Relaxed structures: amorphous SiO2/HfO2 with an oxide layer of 75% Mg and 25% U

Each slab has the added oxide between SiO2 below and HfO2 above. Learned potentials melted, quenched and relaxed it. DFT then relaxed only its middle, for up to 12 steps.

A slab (Hf24Mg6O108Si24U2), relaxed in r2SCAN:
164
Lattice="10.5 0 0 0 10.5 0 0 0 29" pbc="T T F"
O 7.549 8.555 5.392
O 10.416 8.448 5.529
O 9.002 6.321 5.573
O 5.518 10.246 5.736
O 6.22 2.295 5.924
Si 8.935 7.883 5.933
O 3.552 1.296 6.034
O 8.865 1.651 6.117
O 2.268 9.375 6.145
O 2.024 6.709 6.186
O 0.997 1.225 6.262
O 0.493 4.634 6.332
Si 5.123 1.172 6.414
O 8.237 4.099 6.383
Si 1.264 8.144 6.433
Si 6.49 9.203 6.471
Si 7.66 2.62 6.636
Si 9.44 5.14 6.602
Si 2.34 0.419 6.668
Si 10.136 1.412 7.087
Si 1.809 5.321 7.052
O 5.609 8.139 7.327
O 3.163 4.462 7.355
O 8.773 8.165 7.542
O 7.305 10.165 7.519
O 9.89 0.076 7.965
O 0.75 8.021 7.982
O 5.156 1.197 8.052
O 10.246 2.674 8.116
O 9.471 5.821 8.079
O 7.465 2.416 8.24
Si 8.641 9.618 8.244
O 2.434 0.303 8.278
O 1.423 5.681 8.605
Si 4.047 4.688 8.746
O 5.323 3.706 8.752
O 4.529 6.225 8.758
Si 0.167 6.698 8.778
Si 5.025 7.752 8.802
Si 6.013 2.256 8.949
O 3.753 8.69 9.219
Si 2.531 9.669 9.401
Si 10.392 2.676 9.757
O 8.44 9.298 9.804
O 6.117 8.104 9.916
O 1.487 2.553 10.004
O 3.219 4.523 10.075
O 10.421 7.044 10.291
O 9.925 4.092 10.44
O 6.128 1.755 10.459
O 1.602 9.662 10.599
O 9.661 1.54 10.674
Si 7.405 8.513 10.8
Si 2.421 3.48 10.95
O 7.987 6.997 11.265
O 3.508 2.539 11.618
Si 9.601 7.079 11.682
O 4.599 6.356 11.88
Si 6.398 2.268 12.005
O 1.51 4.27 12.032
Si 10.39 4.294 12.013
O 6.487 3.818 12.128
O 7.282 9.315 12.143
Mg 6.391 5.686 12.245
Si 9.361 1.571 12.313
O 7.747 1.489 12.51
O 9.883 5.727 12.55
O 9.936 8.392 12.467
Mg 1.222 9.519 12.507
O 5.24 1.429 12.94
O 9.836 3.046 12.858
O 4.55 8.927 12.866
O 2.545 0.492 13.039
Si 3.572 1.712 13.003
O 10.129 0.45 13.188
O 2.016 7.832 13.249
Mg 5.999 10.124 13.29
U 3.969 7.238 13.519
Mg 8.833 9.42 13.755
O 6.059 6.433 14.056
O 3.125 2.593 14.271
O 3.072 5.72 14.446
Mg 1.106 6.742 14.624
Mg 1.552 1.027 14.745
O 7.205 10.025 14.774
O 10.085 8.159 15.162
O 0.768 4.916 15.267
O 1.978 9.789 15.514
Hf 2.639 3.981 15.711
O 8.452 5.2 15.82
Hf 6.781 6.14 15.866
O 4.967 9.096 15.927
Si 6.605 9.373 16.124
O 7.399 7.951 16.237
O 1.518 2.207 16.34
O 4.507 4.298 16.3
O 9.919 0.123 16.462
O 2.128 7.527 16.615
Hf 10.051 4.811 16.863
U 0.056 8.847 16.933
Hf 3.206 9.197 16.919
O 5.745 6.212 17.541
O 6.782 10.261 17.453
O 1.852 4.573 17.59
O 0.015 6.673 17.58
O 9.76 3.051 17.675
O 7.026 3.34 17.773
Hf 0.423 1.413 17.881
O 1.47 10.024 17.972
Hf 5.285 4.132 18.15
Hf 2.13 6.584 18.55
O 3.957 2.746 18.593
O 3.68 8.024 18.593
O 9.029 8.671 18.626
O 8.929 5.113 18.938
O 9.15 1.097 18.977
Hf 8.282 3.062 19.192
O 3.705 5.425 19.229
Hf 7.59 10.325 19.24
Hf 5.287 6.969 19.346
Hf 2.454 3.622 19.407
Hf 9.631 6.891 19.46
O 0.958 7.924 19.512
O 1.316 1.978 19.582
O 6.832 1.607 19.817
O 6.237 5.177 19.809
O 1.09 5.256 19.837
O 6.472 8.565 19.776
O 4.926 3.387 21.42
O 10.178 3.39 21.41
O 4.927 6.884 21.419
O 10.178 6.882 21.409
O 4.931 10.383 21.418
O 10.181 10.382 21.409
O 2.205 3.378 21.611
O 7.452 3.382 21.614
O 2.205 6.878 21.613
O 7.454 6.881 21.615
O 2.208 10.379 21.608
O 7.455 10.381 21.61
Hf 1.095 1.628 21.893
Hf 6.343 1.631 21.903
Hf 1.092 5.129 21.896
Hf 6.34 5.132 21.905
Hf 1.095 8.627 21.894
Hf 6.343 8.632 21.903
Hf 3.676 3.377 23.004
Hf 8.93 3.382 22.997
Hf 3.677 6.877 23.004
Hf 8.931 6.88 22.998
Hf 3.678 10.377 23.001
Hf 8.932 10.38 22.995
O 2.531 1.626 23.425
O 4.973 1.631 23.375
O 7.786 1.63 23.424
O 10.225 1.633 23.363
O 2.53 5.126 23.426
O 4.971 5.132 23.378
O 7.783 5.131 23.428
O 10.224 5.134 23.37
O 2.531 8.63 23.425
O 4.973 8.63 23.374
O 7.785 8.633 23.426
O 10.226 8.63 23.366

A slab (Hf24Mg6O108Si24U2), relaxed in r2SCAN:
164
Lattice="10.5 0 0 0 10.5 0 0 0 29" pbc="T T F"
O 6.747 2.186 5.544
O 5.884 4.93 5.458
O 7.482 9.965 5.61
O 4.007 6.961 5.743
O 6.456 7.503 5.756
O 4.28 2.982 5.907
O 2.395 1.121 6.026
O 2.08 8.963 5.951
Si 5.82 3.424 6.114
O 1.711 3.65 6.11
O 1.597 6.34 6.08
Si 5.43 6.338 6.186
Si 7.099 0.85 6.411
Si 2.645 7.499 6.432
Si 7.484 8.54 6.422
Si 2.865 2.581 6.547
O 9.919 5.189 6.53
O 8.898 7.745 6.469
Si 1.023 4.974 6.721
Si 1.762 10.338 6.781
O 0.201 0.15 7.11
O 5.765 0.5 7.31
O 8.332 1.097 7.431
Si 9.241 6.435 7.359
O 6.34 3.605 7.655
O 5.428 6.012 7.801
O 2.886 7.628 8.037
O 7.07 8.876 7.97
O 3.097 2.569 8.146
O 7.943 5.783 8.05
Si 9.657 0.679 8.241
O 2.472 10.2 8.225
O 1.308 4.886 8.323
Si 6.574 5.019 8.438
O 10.321 6.966 8.48
Si 6.027 9.979 8.561
O 10.076 2.051 9.035
Si 3.154 8.936 8.959
Si 2.236 3.717 9.14
O 4.735 9.194 9.089
O 9.508 10.079 9.387
O 6.615 0.451 9.714
O 6.745 4.618 9.987
O 3.43 4.249 10.128
Si 9.962 6.853 10.088
O 1.258 3.215 10.349
O 9.098 5.581 10.447
O 2.64 8.747 10.457
Si 10.356 2.402 10.586
O 8.985 8.025 10.673
O 8.981 3.174 10.946
Si 8.082 4.488 10.929
O 0.839 6.638 10.912
Si 9.397 9.582 10.91
Si 6.733 0.713 11.292
O 0.347 9.301 11.629
O 0.001 1.275 11.668
O 6.562 2.282 11.731
Si 3.373 4.033 11.749
O 8.134 10.342 11.707
Si 1.928 8.921 11.874
O 5.64 10.458 12.161
O 4.89 4.429 12.259
O 7.488 4.601 12.448
O 3.297 2.589 12.528
O 2.244 5.01 12.45
Si 1.197 6.274 12.475
O 4.835 7.256 12.559
Si 6.223 3.593 12.674
O 2.391 10.15 12.775
O 2.117 7.605 12.858
Mg 3.998 0.63 12.998
Mg 0.502 0.226 13.185
O 10.395 6.266 13.419
Mg 6.926 9.537 13.441
O 9.483 9.231 13.9
O 6.97 7.575 14.124
O 6.094 3.259 14.255
U 4.674 7.439 14.336
O 5.002 9.439 14.38
Hf 8.864 7.129 14.562
U 3.689 3.322 14.803
O 3.904 5.2 14.819
O 7.36 0.341 14.894
O 3.942 1.427 14.86
O 1.502 3.201 14.936
O 0.471 0.77 15.081
Mg 7.703 3.441 15.431
O 8.383 5.399 15.65
Hf 9.133 10.336 15.556
Si 0.459 2.275 15.776
O 9.321 2.402 15.905
Mg 5.722 10.455 15.938
O 4.202 7.715 16.155
O 8.96 8.319 16.175
O 3.833 3.118 16.832
O 1.127 2.358 17.295
O 6.988 3.435 17.399
O 4.357 10.444 17.385
O 1.778 7.234 17.471
O 6.908 9.998 17.51
O 1.84 10.299 17.629
O 9.432 10.488 17.629
Hf 8.18 5.258 17.696
O 6.939 6.95 17.695
Hf 3.084 1.484 17.84
Hf 3.045 8.679 17.794
Hf 8.404 8.555 18.133
Mg 8.567 1.958 18.195
O 9.489 6.635 18.239
O 9.501 3.883 18.317
O 4.699 5.076 18.985
O 4.619 8.455 19.046
O 4.636 1.742 19.126
Hf 5.812 3.416 19.11
Hf 0.75 6.963 19.124
Hf 5.807 10.392 19.099
Hf 0.624 3.264 19.189
Hf 5.7 6.749 19.234
Hf 0.434 10.455 19.152
O 9.956 8.715 19.426
O 2.027 1.644 19.59
O 7.112 1.58 19.55
O 9.958 1.64 19.565
O 1.51 5.096 19.578
O 7.196 5.086 19.608
O 1.996 8.639 19.629
O 7.1 8.675 19.704
O 0.738 3.367 21.287
O 5.989 3.366 21.28
O 0.74 6.865 21.276
O 5.991 6.867 21.274
O 0.742 10.379 21.276
O 5.993 10.377 21.279
O 3.263 3.366 21.481
O 8.514 3.37 21.484
O 3.262 6.863 21.465
O 8.513 6.871 21.472
O 3.266 10.37 21.467
O 8.516 10.373 21.475
Hf 2.146 1.617 21.766
Hf 7.398 1.621 21.768
Hf 2.146 5.114 21.766
Hf 7.398 5.119 21.763
Hf 2.15 8.617 21.753
Hf 7.401 8.621 21.762
Hf 4.734 3.364 22.863
Hf 9.982 3.369 22.87
Hf 4.731 6.864 22.853
Hf 9.982 6.87 22.859
Hf 4.732 10.366 22.858
Hf 9.986 10.371 22.861
O 0.774 1.616 23.24
O 6.022 1.619 23.238
O 0.772 5.121 23.237
O 6.022 5.118 23.23
O 0.774 8.621 23.221
O 6.022 8.618 23.225
O 3.583 1.612 23.292
O 8.834 1.619 23.297
O 3.584 5.12 23.289
O 8.832 5.125 23.291
O 3.583 8.614 23.279
O 8.835 8.62 23.29

A slab (Hf24Mg6O108Si24U2), relaxed in r2SCAN:
164
Lattice="10.5 0 0 0 10.5 0 0 0 29" pbc="T T F"
O 0.84 8.941 5.468
O 9.098 7.178 5.71
O 3.725 9.862 5.731
O 5.346 7.885 5.787
O 6.382 10.398 5.922
O 1.665 0.791 6.035
O 8.989 4.465 5.972
O 8.192 1.866 6.128
O 2.261 3.598 6.199
O 4.191 5.452 6.163
O 6.791 5.821 6.188
Si 9.937 8.491 6.247
Si 2.143 9.735 6.172
O 8.937 9.77 6.337
Si 5.168 9.394 6.355
Si 8.383 5.905 6.457
Si 7.77 0.373 6.636
Si 5.375 6.476 6.585
Si 1.586 2.216 6.797
Si 9.028 3.075 6.824
O 0.037 2.566 7.003
Si 2.922 4.879 6.991
O 1.899 6.135 7.23
O 2.336 8.826 7.533
O 10.449 7.977 7.701
Si 1.474 7.513 8.01
O 5.347 9.317 7.983
O 8.534 5.994 8.082
O 7.542 0.557 8.231
O 2.355 1.893 8.183
O 5.153 6.781 8.183
O 8.458 3.424 8.322
O 3.437 4.273 8.422
Si 5.214 8.133 9.098
Si 2.932 2.97 9.237
Si 8.52 4.809 9.193
O 1.774 7.209 9.577
Si 7.925 0.591 9.811
O 6.524 7.839 9.961
O 9.839 5.071 10.087
O 3.993 8.532 10.054
O 3.92 2.123 10.205
O 7.239 4.864 10.245
O 1.937 3.72 10.349
O 8.994 1.607 10.397
O 8.321 9.615 10.425
O 6.465 0.905 10.501
Si 2.719 7.829 10.745
Si 7.605 8.321 11.067
O 8.815 7.246 11.246
Si 9.608 5.882 11.485
O 1.851 8.922 11.516
O 3.388 6.694 11.726
Si 3.654 1.828 11.79
Si 7.204 4.545 11.845
Si 6.432 1.452 12.004
O 2.364 0.915 12.06
O 6.73 3.045 12.088
U 2.16 4.766 12.135
O 0.568 6.11 12.131
Mg 9.333 1.368 12.246
O 8.706 4.856 12.389
O 6.754 8.402 12.432
O 4.921 1.148 12.514
O 3.556 3.31 12.484
Si 1.556 10.099 12.572
O 0.005 10.414 12.794
O 6.25 5.466 12.85
O 7.485 0.763 13.014
O 0.826 3.421 12.951
Mg 5.121 7.312 12.964
O 9.269 2.426 14.002
O 2.53 5.33 13.971
O 4.718 8.949 14.041
O 2.063 9.543 14.031
Mg 6.744 9.622 13.979
Si 0.291 2.889 14.401
Si 6.441 5.363 14.56
Mg 10.108 10.296 14.734
O 1.015 1.51 14.82
O 8.503 8.997 14.878
Si 3.387 9.16 14.9
O 6.245 3.807 14.984
O 7.858 5.976 15.018
O 5.303 6.446 14.974
O 6.32 0.61 15.414
O 0.222 7.142 15.439
U 7.564 2.104 15.497
O 0.562 4.047 15.553
Hf 1.745 5.977 15.734
O 3.049 7.759 15.72
Hf 8.851 7.417 15.897
O 3.563 10.379 15.98
Mg 2.373 1.451 16.116
O 9.121 0.779 16.213
O 8.586 3.429 16.334
Hf 4.678 7.056 16.942
O 3.381 5.446 16.991
O 3.758 2.223 17.293
O 6.376 2.055 17.448
O 5.6 8.979 17.443
O 0.827 9.486 17.444
Hf 4.906 0.48 17.484
O 1.103 2.051 17.548
O 5.915 5.576 17.538
O 0.97 5.56 17.573
Mg 4.759 3.919 17.651
Hf 10.289 3.892 17.669
O 8.147 7.763 17.771
Hf 10.164 0.529 17.993
O 8.949 5.155 18.333
O 9.264 2.376 18.65
O 3.379 7.499 18.553
O 3.367 0.211 18.809
Hf 7.086 8.985 18.923
O 8.479 10.487 18.936
Hf 7.234 5.596 19.034
Hf 2.315 5.678 19.043
Hf 2.017 9.043 19.011
Hf 2.45 2.217 19.094
Hf 7.44 1.923 19.161
O 3.499 3.952 19.229
O 6.027 0.342 19.421
O 0.965 3.822 19.492
O 6.463 3.768 19.522
O 0.919 0.364 19.632
O 1.063 7.335 19.628
O 6.247 7.304 19.632
O 2.136 2.067 21.211
O 7.384 2.079 21.202
O 2.138 5.573 21.209
O 7.387 5.565 21.202
O 2.134 9.07 21.21
O 7.382 9.066 21.201
O 4.858 2.072 21.397
O 10.11 2.072 21.397
O 4.861 5.57 21.395
O 10.113 5.573 21.401
O 4.856 9.072 21.398
O 10.108 9.072 21.396
Hf 0.727 0.321 21.692
Hf 5.973 0.322 21.685
Hf 0.73 3.821 21.693
Hf 5.981 3.821 21.688
Hf 0.729 7.322 21.695
Hf 5.976 7.321 21.684
Hf 3.395 2.069 22.793
Hf 8.642 2.071 22.786
Hf 3.398 5.569 22.791
Hf 8.642 5.569 22.788
Hf 3.392 9.069 22.793
Hf 8.64 9.069 22.785
O 2.101 0.32 23.164
O 4.544 0.321 23.217
O 7.351 0.322 23.15
O 9.791 0.321 23.214
O 2.106 3.822 23.163
O 4.548 3.82 23.215
O 7.353 3.823 23.163
O 9.795 3.819 23.216
O 2.104 7.322 23.166
O 4.546 7.319 23.214
O 7.352 7.318 23.154
O 9.792 7.322 23.218

A slab (Hf24Mg6O108Si24U2), relaxed in r2SCAN:
164
Lattice="10.5 0 0 0 10.5 0 0 0 29" pbc="T T F"
O 9.739 0.756 5.309
O 1.187 9.284 5.439
O 9.006 8.667 5.637
O 8.738 3.546 5.736
O 8.251 6.157 5.721
Si 10.173 9.781 5.896
O 3.973 8.956 6.038
O 2.245 6.961 6.096
O 6.047 0.08 6.154
Si 9.345 2.083 6.22
O 5.645 2.652 6.246
O 3.972 4.904 6.245
O 6.487 8.022 6.308
Si 2.411 8.58 6.311
Si 8.047 7.609 6.434
Si 8.325 4.835 6.658
Si 5.438 9.182 6.714
O 3.032 2.526 6.764
O 0.265 2.458 6.886
Si 4.377 3.445 6.878
Si 6.451 1.424 6.958
Si 2.793 5.747 7.024
O 8.058 1.578 7.08
Si 1.647 2.975 7.518
O 1.712 4.614 7.496
O 6.914 4.845 7.505
O 10.213 9.863 7.517
O 9.506 5.06 7.771
O 2.159 9.079 7.847
O 8.411 7.379 8.043
O 3.34 6.514 8.337
O 4.755 3.789 8.438
O 0.404 7.352 8.44
O 5.422 9.258 8.357
O 5.941 1.275 8.491
Si 0.667 8.96 8.46
Si 9.608 6.411 8.669
O 1.731 2.239 8.948
Si 6.05 4.673 8.886
Si 6.313 10.349 9.25
O 7.96 10.202 9.36
O 7.382 4.158 9.811
O 5.162 5.634 9.889
Si 3.465 5.827 9.876
O 0.249 9.459 9.941
O 2.437 4.459 10.168
O 9.302 6.076 10.185
Si 1.334 3.234 10.268
O 10.184 3.704 10.333
Si 9.193 9.92 10.451
Si 8.781 4.572 10.566
O 5.832 10.254 10.793
O 3.003 6.859 10.96
O 9.591 0.812 11.219
O 8.714 8.784 11.42
O 1.35 2.221 11.56
Mg 2.205 8.393 11.596
O 3.301 9.873 11.629
Si 4.64 0.123 11.906
O 8.295 4.869 12.09
Si 0.194 1.336 12.28
O 4.606 1.627 12.364
Mg 7.176 8.872 12.421
O 0.845 0.136 13.216
O 5.507 9.84 13.191
O 9.844 2.218 13.368
Si 7.882 5.656 13.422
O 1.385 7.902 13.387
O 1.644 4.467 13.59
O 7.593 7.278 13.596
Mg 0.643 6.072 13.765
O 6.54 4.95 13.984
Mg 4.157 2.134 14.092
O 7.822 9.982 14.168
O 9.245 5.476 14.309
Si 6.29 10.359 14.524
O 4.147 4.036 14.566
U 1.309 9.343 14.819
O 3.215 9.681 14.808
Si 9.626 2.243 14.943
Si 5.255 5.115 14.953
O 5.896 1.313 15.137
O 4.731 6.625 15.111
O 10.046 8.514 15.197
Hf 2.129 3.949 15.306
O 8.264 3.055 15.391
Hf 8.072 8.284 15.44
O 2.714 1.987 15.484
O 6.062 9.144 15.624
O 9.733 0.819 15.707
O 0.169 3.219 15.729
O 0.771 5.772 15.753
Hf 4.264 8.279 16.127
Hf 9.361 4.844 16.249
O 2.242 7.864 16.224
O 5.786 4.604 16.444
O 7.97 6.498 16.424
Hf 6.624 2.616 16.662
Mg 3.278 1.154 17.19
O 3.052 4.858 17.195
O 8.243 9.251 17.348
Hf 1.583 6.389 17.529
O 3.98 9.826 17.519
Hf 9.439 0.39 17.622
O 0.792 10.107 17.63
O 4.864 2.374 17.696
O 7.906 4.165 17.738
O 0.296 4.712 17.819
O 5.184 7.443 17.844
O 7.625 1.514 17.93
Hf 6.625 5.871 17.959
O 0.083 7.375 18.357
O 2.383 2.383 18.613
Hf 3.982 3.875 18.666
O 9.902 1.93 18.936
O 2.607 7.573 18.936
O 7.687 6.888 19.22
Hf 4.183 8.84 19.226
Hf 0.939 8.893 19.247
U 0.753 3.387 19.295
Hf 7.762 8.768 19.311
Mg 8.136 3.003 19.376
O 5.661 4.742 19.402
O 9.506 9.791 19.711
O 2.358 4.699 19.785
O 6.04 9.643 19.771
O 9.593 4.34 19.92
O 2.606 9.972 19.87
O 0.761 3.388 21.458
O 4.286 3.389 21.461
O 7.774 3.386 21.464
O 0.776 8.639 21.456
O 4.295 8.64 21.454
O 7.785 8.637 21.459
O 0.776 0.666 21.649
O 4.281 0.667 21.648
O 7.779 0.667 21.656
O 0.778 5.914 21.656
O 4.283 5.915 21.657
O 7.779 5.917 21.662
Hf 2.528 4.808 21.941
Hf 9.525 4.801 21.947
Hf 2.53 10.057 21.934
Hf 6.032 10.053 21.938
Hf 9.527 10.052 21.94
Hf 6.031 4.802 21.95
Hf 0.773 2.139 23.041
Hf 4.278 2.138 23.042
Hf 7.775 2.139 23.049
Hf 0.782 7.391 23.043
Hf 4.286 7.393 23.042
Hf 7.784 7.393 23.049
O 2.52 3.438 23.408
O 6.025 3.436 23.427
O 9.519 3.436 23.425
O 2.537 8.691 23.405
O 6.036 8.689 23.417
O 9.532 8.688 23.419
O 2.526 0.998 23.459
O 6.023 0.993 23.465
O 9.528 0.993 23.467
O 6.031 6.247 23.474
O 9.534 6.246 23.471
O 2.532 6.251 23.465

A slab (Hf24Mg6O108Si24U2), relaxed in r2SCAN:
164
Lattice="10.5 0 0 0 10.5 0 0 0 28" pbc="T T F"
O 8.508 2.124 5.035
O 8 7.351 5.046
O 0.157 7.94 5.003
O 2.84 7.321 5.085
O 0.565 1.267 5.19
O 2.162 9.77 5.2
O 5.884 2.443 5.275
O 5.411 6.386 5.25
O 3.276 1.653 5.406
O 7.429 4.682 5.404
O 9.048 9.944 5.401
Si 1.643 8.293 5.583
Si 9.534 1 5.668
Si 7.337 3.072 5.709
Si 6.974 6.236 5.722
Si 9.2 8.319 5.652
Si 1.981 0.748 5.815
Si 3.934 6.487 5.945
Si 4.66 1.943 6.225
O 3.195 5.057 6.17
O 4.979 0.571 7.04
O 1.437 8.235 7.179
O 9.583 1.3 7.272
O 7.467 2.858 7.317
O 4.41 3.12 7.314
O 7.012 6.582 7.323
O 9.196 7.953 7.255
O 4.149 7.168 7.386
O 1.915 0.639 7.461
Si 3.121 4.091 7.458
O 1.792 3.168 7.59
O 7.395 0.229 7.887
Si 8.22 1.629 8.075
Si 5.835 0.018 8.293
Si 8.152 7.243 8.283
Si 1.863 1.843 8.552
O 5.219 9.1 8.592
O 1.02 6.201 8.759
Si 1.394 7.848 8.755
O 3.323 4.788 8.909
Si 4.408 7.727 8.863
O 3.269 1.69 9.317
O 8.93 6.243 9.251
O 2.906 7.993 9.445
O 7.607 8.296 9.448
O 5.694 0.962 9.626
O 8.364 2.062 9.623
O 10 4.081 9.67
Si 10.373 5.648 9.74
O 0.333 8.582 9.678
O 0.858 1.507 9.759
O 5.455 6.94 9.854
Si 4.501 1.764 10.352
Si 3.501 4.398 10.492
Si 9.059 3.129 10.588
O 4.762 3.354 10.564
Si 6.498 7.901 10.735
Mg 9.358 7.902 10.685
O 2.139 3.487 11.011
Si 1.157 2.237 11.178
O 0.061 6.245 11.236
O 3.442 5.668 11.395
O 5.609 8.946 11.517
O 10.133 2.466 11.578
O 7.721 7.38 11.722
O 4.067 1.087 11.772
O 8.149 3.714 11.81
Mg 1.875 6.477 11.98
Mg 4.025 9.504 12.427
O 1.531 1.491 12.621
O 2.407 8.118 12.986
O 4.412 3.591 13.267
Si 8.623 3.459 13.387
Mg 7.966 6.551 13.43
Hf 3.457 1.896 13.646
O 9.2 4.926 13.873
O 6.34 5.741 13.943
Si 0.496 1.432 14.004
O 9.689 2.371 13.96
O 3.825 0.035 14.096
O 1.651 5.9 14.105
O 7.268 3.062 14.159
O 0.2 10.418 14.305
Si 2.322 7.401 14.431
U 5.634 4.181 14.803
O 1.623 2.124 14.982
O 8.9 7.29 15.034
O 3.664 7.884 15.22
Mg 9.972 8.958 15.189
Hf 10.425 5.727 15.265
O 4.569 2.335 15.383
O 1.041 7.767 15.478
O 4.312 5.352 15.685
Mg 3.103 9.917 15.689
O 0.047 4.136 16.612
O 6.608 6.054 16.817
Hf 4.692 6.976 16.83
O 9.951 1.269 17.034
O 2.801 1.053 17.065
O 6.129 3.484 17.078
O 6.222 8.576 17.088
Hf 1.182 2.427 17.185
O 9.927 6.428 17.18
O 9.728 9 17.157
O 2.837 3.647 17.28
O 2.69 6.458 17.319
Hf 8.05 7.439 17.338
O 2.602 9.014 17.292
Hf 4.459 2.414 17.427
Hf 1.102 7.622 17.713
O 4.824 0.729 18.481
U 9.701 0.1 18.617
O 7.831 0.678 18.574
Hf 6.481 4.753 18.611
O 4.728 5.97 18.634
Hf 9.856 4.851 18.674
Hf 6.219 9.785 18.727
Hf 2.851 5.02 18.75
O 8.104 6.084 18.82
Hf 2.893 10.246 18.753
O 1.07 0.935 18.883
O 0.95 3.499 19.07
O 1.02 6.088 19.104
O 8.008 8.7 19.099
O 4.547 3.508 19.203
O 8.18 3.606 19.155
O 4.479 8.826 19.222
O 1.006 8.932 19.23
O 2.796 4.692 20.827
O 6.293 4.699 20.824
O 9.794 4.693 20.822
O 2.797 9.94 20.826
O 6.294 9.947 20.822
O 9.791 9.943 20.823
O 2.793 2.163 21.018
O 6.293 2.171 21.016
O 9.795 2.166 21.018
O 2.793 7.413 21.02
O 6.294 7.42 21.023
O 9.794 7.415 21.013
Hf 1.045 3.28 21.308
Hf 4.543 3.283 21.308
Hf 8.044 3.284 21.305
Hf 1.044 8.529 21.305
Hf 4.542 8.532 21.31
Hf 8.044 8.534 21.306
Hf 2.793 0.694 22.41
Hf 6.293 0.697 22.406
Hf 9.792 0.695 22.408
Hf 2.793 5.943 22.411
Hf 6.293 5.947 22.411
Hf 9.793 5.946 22.405
O 1.043 1.841 22.837
O 4.543 1.843 22.834
O 8.042 1.844 22.831
O 1.043 4.65 22.779
O 4.545 4.651 22.782
O 8.044 4.652 22.779
O 1.041 7.092 22.834
O 4.541 7.093 22.838
O 8.046 7.094 22.833
O 1.042 9.899 22.776
O 4.545 9.901 22.783
O 8.044 9.902 22.781

A slab (Hf24Mg6O108Si24U2), relaxed in r2SCAN:
164
Lattice="10.5 0 0 0 10.5 0 0 0 29" pbc="T T F"
O 2.934 7.616 5.238
O 2.021 5.082 5.391
O 2.283 10.496 5.606
O 10.009 3.853 5.757
O 4.697 5.555 5.796
Si 3.159 6.142 5.922
O 1.854 2.555 6.011
O 7.084 4.106 6.012
Si 2.674 8.983 6.12
Si 1.091 3.98 6.19
O 6.705 0.15 6.37
Si 2.622 1.268 6.59
O 4.266 1.364 6.577
Si 8.585 3.684 6.603
O 9.384 10.019 6.566
Si 6.032 5.204 6.686
O 4.204 9.258 6.697
O 8.49 2.088 6.947
O 6.965 6.523 6.939
Si 5.177 0.056 6.976
O 1.292 8.655 6.951
Si 8.154 0.487 7.097
O 9.471 7.399 7.17
Si 10.236 8.835 7.362
O 2.877 6.383 7.509
O 1.141 4.42 7.756
O 8.774 4.814 7.783
Si 8.352 6.4 7.802
O 2.164 1.002 8.149
O 5.543 4.683 8.159
O 5.476 10.496 8.539
Si 2.068 5.465 8.572
O 8.065 0.122 8.676
O 10.206 9.215 8.943
O 10.302 1.38 9.257
O 7.992 6.812 9.302
Si 9.447 0.033 9.512
O 3.298 4.832 9.529
Si 1.433 1.32 9.59
Si 4.926 5.077 9.57
O 1.281 6.313 9.667
O 5.337 6.617 9.798
Si 5.577 10.128 10.097
O 6.532 8.847 10.187
O 1.995 2.582 10.325
Si 6.761 7.269 10.257
O 1.422 -0.001 10.575
O 5.447 4.097 10.747
O 4.133 9.833 10.817
O 6.423 0.751 10.94
O 9.039 10.38 11.113
Si 1.18 6.676 11.258
Mg 2.891 3.772 11.428
O 2.094 8.045 11.537
O 10.172 6.705 11.635
O 7.215 6.888 11.713
Si 7.665 0.434 11.938
Si 3.291 9.087 11.995
O 1.952 5.479 12.216
Mg 8.662 5.586 12.188
Si 5.47 4.362 12.403
O 4.742 5.836 12.41
Hf 0.62 10.298 12.357
O 0.221 1.637 12.744
O 8.141 1.778 12.691
O 4.253 3.39 12.92
O 4.383 8.319 12.898
O 6.894 4.468 13.068
O 7.24 9.932 13.121
O 2.535 10.065 13.113
O 9.465 4.051 13.242
Mg 7.229 7.969 13.311
Si 9.474 2.468 13.391
O 10.166 8.905 13.376
Si 4.554 6.874 13.611
Si 1.912 5.612 13.909
O 8.621 6.661 13.869
Si 9.93 7.535 14.24
O 0.766 6.637 14.292
O 3.284 6.331 14.445
O 5.877 7.072 14.502
O 1.84 4.161 14.575
Mg 3.566 2.901 14.723
Mg 8.065 4.819 14.733
O 4.811 0.902 14.985
O 9.524 2.105 14.988
O 6.874 2.528 14.961
U 6.909 0.759 15.234
O 2.042 1.645 15.327
Hf 3.046 10.426 15.447
O 9.533 8.022 15.709
O 6.907 9.429 15.734
Hf 0.597 3.075 16.009
O 4.306 8.656 16.188
O 9.701 4.734 16.316
O 1.674 9.248 16.314
O 7.2 5.718 16.35
O 4.113 3.448 16.536
Hf 6.107 7.564 16.513
Hf 10.405 8.878 17.207
O 6.529 1.317 17.301
O 9.236 10.442 17.281
O 3.474 0.36 17.429
O 1.721 3.975 17.535
O 10.491 2.263 17.704
O 2.249 6.807 17.702
Hf 4.696 1.945 17.845
Hf 3.48 4.984 17.833
O 4.798 6.655 17.83
O 8.037 3.445 17.872
U 8.555 5.362 17.954
Hf 3.28 8.72 17.951
O 9.954 7.123 18.25
O 7.267 7.364 18.212
Hf 8.583 1.486 18.322
O 4.839 3.838 18.863
O 1.147 8.992 18.904
O 5.27 9.22 18.897
Hf 0.91 3.298 19.348
Hf 1.168 6.807 19.387
O 7.688 0.323 19.637
O 10.207 5.046 19.645
Hf 5.757 7.344 19.602
O 2.46 5.083 19.67
O 4.817 1.51 19.823
O 2.111 1.759 19.759
Mg 0.688 0.2 19.895
O 7.534 4.893 19.863
O 3.271 7.916 19.869
O 9.83 1.849 19.972
Hf 5.943 0.024 20.608
Hf 5.841 3.788 20.666
O 4.986 5.774 20.767
O 7.386 7.113 21.027
O 6.876 2.236 21.265
O 5.391 8.437 21.328
O 1.864 10.245 21.326
O 9.875 10.22 21.45
O 1.499 3.601 21.451
O 1.718 6.861 21.466
Hf 3.075 1.609 21.588
Hf 8.681 1.466 21.74
O 4.123 3.427 21.741
Hf 8.714 5.289 21.706
O 9.76 7.079 21.704
Hf 3.018 5.222 21.765
Hf 3.306 8.646 21.775
O 9.37 3.385 21.945
O 4.302 0.07 22.013
Hf 8.377 8.588 22.111
O 7.374 10.382 22.109
O 6.805 4.801 22.485
Hf 5.931 6.665 22.564
O 3.936 6.812 22.826
Hf 0.682 10.319 23.039
Hf 0.506 3.434 23.145
Hf 0.621 6.972 23.165
O 1.894 1.65 23.251
O 9.89 1.469 23.433
O 1.975 8.697 23.405
O 1.887 5.076 23.474
O 9.911 5.259 23.486
O 7.207 7.792 23.516
O 9.948 8.729 23.59
